Relaxed surfaces of BiOK3 (C2/m)

Miller indices refer to the conventional cell with roughly a = 10.3 Å, b = 17.9 Å, c = 10.9 Å, beta = 90.5°. A slab's termination, or an adsorbate's site, needn't be the most stable one. Unless it was free, the lattice is the bulk crystal's, which may come from another functional.

A (001) slab (6 Bi, 18 K and 6 O atoms), relaxed in r2SCAN+rVV10:
30
Lattice="10.6157 0 0 5.3078 9.306 0 0 0 24.2001" pbc="T T F"
K 3.728 3.411 7.888
K 9.036 5.895 7.888
K 8.512 0 8.374
Bi 1.631 0 8.677
O 2.669 1.539 9.547
Bi 7.106 3.117 9.519
Bi 12.414 6.189 9.519
O 7.977 7.767 9.547
K 4.972 0 9.74
K 10.791 2.834 9.875
K 5.483 6.472 9.875
O 0.063 0 10.025
K 3.676 3.284 11.174
K 8.984 6.022 11.174
K 8.801 0 12.018
K 1.823 0 12.182
K 6.948 3.284 13.026
K 12.256 6.022 13.026
O 10.561 0 14.175
K 10.449 2.834 14.325
K 5.141 6.472 14.325
K 5.652 0 14.46
O 7.955 1.539 14.653
Bi 3.518 3.117 14.682
Bi 8.826 6.189 14.682
O 13.263 7.767 14.653
Bi 8.993 0 15.523
K 2.112 0 15.826
K 6.896 3.411 16.312
K 12.203 5.895 16.312
